Relaxed crystal structures

Ti4CH3 (R-3m), relaxed in r2SCAN+rVV10:
{"group": "R-3m", "cell": {"a": 3.028, "c": 28.585}, "sites": [["Ti", "6c", 0, 0, 0.1261], ["Ti", "6c", 0, 0, 0.3736], ["C", "3a", 0, 0, 0], ["H", "3b", 0, 0, 0.5], ["H", "6c", 0, 0, 0.2492]]}

NaC6 (R-3m), relaxed in r2SCAN+rVV10:
{"group": "R-3m", "cell": {"a": 4.308, "c": 13.366}, "sites": [["Na", "3a", 0, 0, 0], ["C", "18g", 0.3332, 0, 0.5]]}

CsC6 (R-3m), relaxed in r2SCAN+rVV10:
{"group": "R-3m", "cell": {"a": 4.297, "c": 17.652}, "sites": [["Cs", "3a", 0, 0, 0], ["C", "18g", 0.3334, 0, 0.5]]}

Cs3C8 (R-3m), relaxed in r2SCAN+rVV10:
{"group": "R-3m", "cell": {"a": 4.955, "c": 46.346}, "sites": [["Cs", "6c", 0, 0, 0.0644], ["Cs", "3b", 0, 0, 0.5], ["C", "18h", 0.1666, 0.8334, 0], ["C", "6c", 0, 0, 0.3333]]}

Cs5C8 (R-3m), relaxed in r2SCAN+rVV10:
{"group": "R-3m", "cell": {"a": 4.959, "c": 74.226}, "sites": [["Cs", "6c", 0, 0, 0.0404], ["Cs", "6c", 0, 0, 0.229], ["Cs", "3b", 0, 0, 0.5], ["C", "18h", 0.1665, 0.8335, 0], ["C", "6c", 0, 0, 0.3333]]}

Cs (Fm-3m), no spin, relaxed in r2SCAN+rVV10:
{"group": "Fm-3m", "cell": {"a": 7.795}, "sites": [["Cs", "4a", 0, 0, 0]]}

Cs3B2C6 (R-3m), relaxed in r2SCAN+rVV10:
{"group": "R-3m", "cell": {"a": 5.177, "c": 46.782}, "sites": [["Cs", "6c", 0, 0, 0.0605], ["Cs", "3b", 0, 0, 0.5], ["C", "18h", 0.1606, 0.8394, 0], ["B", "6c", 0, 0, 0.3333]]}

Rb3B2C6 (R-3m), relaxed in r2SCAN+rVV10:
{"group": "R-3m", "cell": {"a": 5.171, "c": 42.513}, "sites": [["Rb", "6c", 0, 0, 0.0634], ["Rb", "3b", 0, 0, 0.5], ["C", "18h", 0.1606, 0.8394, 0], ["B", "6c", 0, 0, 0.3333]]}

CsNaBC3 (R-3m), relaxed in r2SCAN+rVV10:
{"group": "R-3m", "cell": {"a": 5.182, "c": 48.91}, "sites": [["Na", "6c", 0, 0, 0.0441], ["Cs", "6c", 0, 0, 0.2139], ["C", "18h", 0.1611, 0.8389, 0], ["B", "6c", 0, 0, 0.3333]]}

CsC2 (R-3m), relaxed in r2SCAN+rVV10:
{"group": "R-3m", "cell": {"a": 4.956, "c": 60.653}, "sites": [["Cs", "6c", 0, 0, 0.0495], ["Cs", "6c", 0, 0, 0.2059], ["C", "18h", 0.1665, 0.8335, 0], ["C", "6c", 0, 0, 0.3333]]}

Cs3C8 (R-3m), relaxed in r2SCAN:
{"group": "R-3m", "cell": {"a": 4.96, "c": 47.252}, "sites": [["Cs", "6c", 0, 0, 0.0639], ["Cs", "3b", 0, 0, 0.5], ["C", "18h", 0.1666, 0.8334, 0], ["C", "6c", 0, 0, 0.3333]]}

Cs3C8 (R-3m), relaxed in r2SCAN+rVV10:
{"group": "R-3m", "cell": {"a": 4.955, "c": 92.548}, "sites": [["Cs", "3a", 0, 0, 0], ["Cs", "6c", 0, 0, 0.0645], ["Cs", "6c", 0, 0, 0.2175], ["Cs", "3b", 0, 0, 0.5], ["C", "18h", 0.1665, 0.8335, 0.0322], ["C", "18h", 0.8335, 0.1665, 0.0322], ["C", "6c", 0, 0, 0.3655], ["C", "6c", 0, 0, 0.3012]]}

Cs3C8 (P-6m2), relaxed in r2SCAN+rVV10:
{"group": "P-6m2", "cell": {"a": 4.953, "c": 15.528}, "sites": [["Cs", "2g", 0, 0, 0.193], ["Cs", "1d", "1/3", "2/3", 0.5], ["C", "3j", 0.1665, 0.8335, 0], ["C", "3j", 0.8335, 0.1665, 0], ["C", "1c", "1/3", "2/3", 0], ["C", "1e", "2/3", "1/3", 0]]}
